Relaxed structures: CuV2F12

The amount of O in a sheet of CuV2F12 was varied, by putting it in place of one F atom (site 6 of 6) in cells of 60 and 15 atoms. In each cell the atoms and the in-plane lattice relaxed.

A sheet of CuV2F12, spin-polarized, relaxed in HSE06:
15
Lattice="5.2898 0.0469 0 -2.5129 4.6269 0 0 0 20.2354" pbc="T T F"
F 0.729 2.214 6.579
F -0.659 4.252 6.926
F 3.721 2.052 7.6
V -0.142 2.925 7.845
F 1.274 3.754 8.501
F 0.38 1.523 9.018
F -1.041 3.681 9.35
Cu 0 0 10.118
F 3.818 0.993 10.885
F 2.397 3.151 11.217
F 1.503 0.919 11.735
V 2.919 1.748 12.39
F -0.944 2.622 12.635
F 3.436 0.422 13.31
F 2.048 2.459 13.657

A sheet of CuV2F12, spin-polarized, relaxed in PBEsol:
15
Lattice="5.1316 0.0436 0 -2.4394 4.6083 0 0 0 20.2354" pbc="T T F"
F 0.632 2.156 6.563
F -0.787 4.188 7.004
F 3.548 1.945 7.789
V -0.157 2.874 7.901
F 1.307 3.729 8.434
F 0.496 1.495 9.066
F -0.941 3.645 9.476
Cu 0 0 10.118
F 3.633 1.007 10.759
F 2.196 3.157 11.169
F 1.385 0.922 11.801
V 2.849 1.778 12.334
F -0.856 2.707 12.447
F 3.479 0.464 13.232
F 2.061 2.496 13.672

A sheet of CuV2F12, spin-polarized, relaxed in r2SCAN:
15
Lattice="4.9386 -0.0042 0 -2.3906 4.6057 0 0 0 20.2354" pbc="T T F"
F 0.63 2.157 6.559
F -0.813 4.169 7.046
F 3.376 1.865 7.816
V -0.144 2.853 7.913
F 1.328 3.738 8.403
F 0.54 1.49 9.058
F -0.89 3.607 9.506
Cu 0 0 10.118
F 3.438 0.995 10.729
F 2.008 3.111 11.177
F 1.22 0.863 11.833
V 2.693 1.748 12.323
F -0.828 2.737 12.419
F 3.361 0.433 13.189
F 1.918 2.445 13.677

O substituting for F (site 6 of 6) in a sheet of CuV2F12, 2.08% O, spin-polarized, relaxed in HSE06:
60
Lattice="10.3768 -0.0043 0 -5.02 9.2612 0 0 0 20.2354" pbc="T T F"
F 3.31 6.779 6.55
F 5.878 2.185 6.551
F -1.822 6.822 6.555
F 0.822 2.261 6.725
F 4.44 4.198 6.911
F -3.235 8.844 6.918
F 1.996 8.87 6.885
F -0.591 4.297 7.078
F 3.599 1.939 7.621
F 6.28 6.583 7.612
F 1.033 6.655 7.615
V 5.008 2.885 7.815
V -2.681 7.528 7.829
V 2.48 7.542 7.809
F 8.978 2.075 7.973
V 0.066 3.044 8.037
F -1.256 8.387 8.448
F 6.385 3.751 8.478
F 3.926 8.307 8.454
O 1.447 3.875 8.624
F 5.554 1.527 9.025
F 2.999 6.097 9.004
F -2.123 6.161 9.018
F 0.61 1.583 9.234
F 1.636 8.318 9.331
F 4.08 3.657 9.363
F -3.552 8.283 9.35
F -0.868 3.826 9.593
Cu 2.549 4.552 10.019
Cu 0.012 0.023 10.085
Cu -2.474 4.624 10.114
Cu 0.15 9.251 10.097
F 1.161 5.534 10.84
F 6.332 5.537 10.78
F 3.68 0.917 10.884
F 8.907 0.941 10.881
F 4.896 7.678 11.087
F 2.242 3.113 11.199
F 7.483 3.102 11.218
F -0.231 7.726 11.196
F 3.934 5.411 11.479
F 6.606 0.874 11.769
F 1.44 0.868 11.881
F -1.092 5.563 11.896
V 5.354 6.255 12.222
V 2.882 1.717 12.406
V 8.041 1.714 12.381
V 0.368 6.389 12.402
F 4.302 2.666 12.492
F 1.813 7.306 12.457
F -0.912 2.648 12.605
F -3.628 7.167 12.621
F 5.809 4.903 13.138
F 8.577 0.397 13.311
F 0.962 5.095 13.32
F 3.464 0.454 13.368
F 4.397 6.904 13.46
F 7.19 2.428 13.664
F 2.087 2.507 13.677
F -0.372 7.166 13.708

O substituting for F (site 6 of 6) in a sheet of CuV2F12, 2.08% O, spin-polarized, relaxed in PBEsol:
60
Lattice="10.0128 -0.1034 0 -4.935 9.267 0 0 0 20.2354" pbc="T T F"
F -1.848 6.819 6.535
F 3.324 6.977 6.546
F 5.723 2.18 6.58
F 0.808 2.27 6.671
F 4.241 4.174 7.026
F -3.273 8.851 6.999
F -0.601 4.35 7.084
F 1.904 8.997 7.084
F 1.015 6.683 7.571
F 3.47 1.843 7.701
F 5.944 6.455 7.752
V 4.861 2.84 7.898
V -2.643 7.524 7.87
V 2.45 7.58 7.885
F 8.612 1.975 7.986
V 0.063 3.057 8.001
F -1.173 8.39 8.412
F 6.319 3.714 8.49
F 3.924 8.469 8.524
O 1.425 3.844 8.663
F -1.997 6.167 9.049
F 3.011 6.209 8.979
F 5.498 1.459 9.073
F 0.675 1.573 9.229
F 4.038 3.552 9.464
F -3.42 8.285 9.464
F 1.581 8.26 9.476
F -0.852 3.826 9.633
Cu 5.005 -0.051 10.112
Cu 0.021 0.04 10.074
Cu 2.442 4.506 10.05
Cu -2.452 4.631 10.095
F 5.982 5.48 10.679
F 3.501 0.906 10.782
F 8.517 0.874 10.758
F 0.979 5.585 10.758
F 4.553 7.591 11.079
F 7.079 3.026 11.175
F -0.435 7.716 11.162
F 2.033 2.939 11.296
F 3.591 5.281 11.473
F 1.187 0.615 11.749
F 6.273 0.798 11.809
F -1.298 5.512 11.811
V 5.073 6.168 12.183
V 7.752 1.656 12.329
V 0.217 6.328 12.321
V 2.628 1.558 12.366
F -0.833 2.722 12.436
F 1.622 7.321 12.467
F -3.537 7.169 12.589
F 4.054 2.474 12.688
F 5.549 4.768 13.048
F 3.204 0.162 13.189
F 8.372 0.334 13.227
F 0.842 4.993 13.194
F 4.11 6.773 13.461
F 1.742 2.152 13.705
F 6.973 2.377 13.672
F -0.57 7.017 13.679

O substituting for F (site 6 of 6) in a sheet of CuV2F12, 2.08% O, spin-polarized, relaxed in r2SCAN:
60
Lattice="9.799 -0.063 0 -4.7928 9.2086 0 0 0 20.2354" pbc="T T F"
F 5.573 2.13 6.543
F 3.079 6.707 6.53
F -1.755 6.777 6.546
F 0.786 2.239 6.65
F 4.095 4.127 7.038
F 1.7 8.772 7.008
F -0.722 4.229 7.146
F -3.23 8.767 7.056
F 3.364 1.82 7.787
F 5.846 6.386 7.78
F 0.896 6.48 7.8
V 4.772 2.806 7.879
V -2.547 7.447 7.9
V 2.321 7.441 7.871
F 8.42 1.876 8.025
V 0.066 2.973 8.025
F 6.199 3.711 8.434
F 3.821 8.244 8.39
F -1.08 8.357 8.395
O 1.427 3.836 8.589
F 3.001 6.021 9.031
F 5.434 1.468 9.062
F -1.855 6.102 9.052
F 0.715 1.51 9.195
F 3.97 3.558 9.513
F -3.298 8.173 9.504
F 1.606 8.188 9.478
F -0.812 3.681 9.679
Cu 2.419 4.518 10.037
Cu 0.012 0.03 10.074
Cu 4.893 -0.028 10.107
Cu -2.365 4.589 10.112
F 3.383 0.962 10.748
F 5.879 5.529 10.662
F 0.971 5.568 10.699
F 8.318 0.952 10.756
F 4.426 7.628 11.081
F 1.941 3.103 11.201
F 6.872 3.055 11.206
F -0.442 7.691 11.169
F 3.549 5.313 11.552
F 6.082 0.797 11.829
F 1.196 0.83 11.897
F -1.239 5.485 11.878
V 5.027 6.233 12.186
V 2.675 1.708 12.345
V 7.56 1.685 12.33
V 0.254 6.346 12.324
F 4.084 2.701 12.396
F 1.675 7.325 12.36
F -0.832 2.739 12.482
F -3.383 7.262 12.49
F 5.606 4.882 13.062
F 3.35 0.412 13.228
F 8.213 0.359 13.2
F 0.94 5.03 13.17
F 4.106 6.828 13.496
F 1.923 2.444 13.692
F 6.76 2.359 13.687
F -0.468 7.06 13.694

O substituting for F (site 6 of 6) in a sheet of CuV2F12, 8.33% O, spin-polarized, relaxed in HSE06:
15
Lattice="4.9172 -0.1703 0 -2.5367 4.6807 0 0 0 20.2354" pbc="T T F"
F 0.811 2.253 6.594
F -0.637 4.313 6.962
F 3.474 1.898 7.807
V 0.006 3.03 7.857
O 1.281 3.802 8.612
F 0.511 1.49 9.16
F -1.048 3.772 9.543
Cu 2.327 4.469 10.008
F 3.361 0.802 10.801
F 1.897 2.955 11.168
F 1.016 0.674 11.651
V 2.49 1.548 12.279
F -1.039 2.654 12.566
F 3.006 0.221 13.2
F 1.589 2.202 13.56

O substituting for F (site 6 of 6) in a sheet of CuV2F12, 8.33% O, spin-polarized, relaxed in PBEsol:
15
Lattice="4.8711 -0.16 0 -2.5038 4.6614 0 0 0 20.2354" pbc="T T F"
F 0.761 2.231 6.586
F -0.681 4.297 6.998
F 3.397 1.855 7.867
V -0.026 2.994 7.893
O 1.321 3.793 8.604
F 0.578 1.553 9.157
F -0.945 3.772 9.548
Cu 2.329 4.478 10.015
F 3.31 0.868 10.729
F 1.843 2.955 11.178
F 0.975 0.653 11.647
V 2.476 1.552 12.259
F -1.006 2.668 12.568
F 3.037 0.186 13.131
F 1.567 2.155 13.583

O substituting for F (site 6 of 6) in a sheet of CuV2F12, 8.33% O, spin-polarized, relaxed in r2SCAN:
15
Lattice="4.7783 -0.1416 0 -2.4395 4.6296 0 0 0 20.2354" pbc="T T F"
F 0.761 2.223 6.562
F -0.729 4.261 7.057
F 3.343 1.822 7.901
V 0.005 2.965 7.894
O 1.331 3.78 8.572
F 0.623 1.484 9.151
F -0.926 3.671 9.626
Cu 2.302 4.458 10.015
F 3.233 0.892 10.698
F 1.759 2.982 11.176
F 0.935 0.672 11.671
V 2.436 1.582 12.246
F -0.957 2.697 12.5
F 3.037 0.231 13.109
F 1.558 2.182 13.587
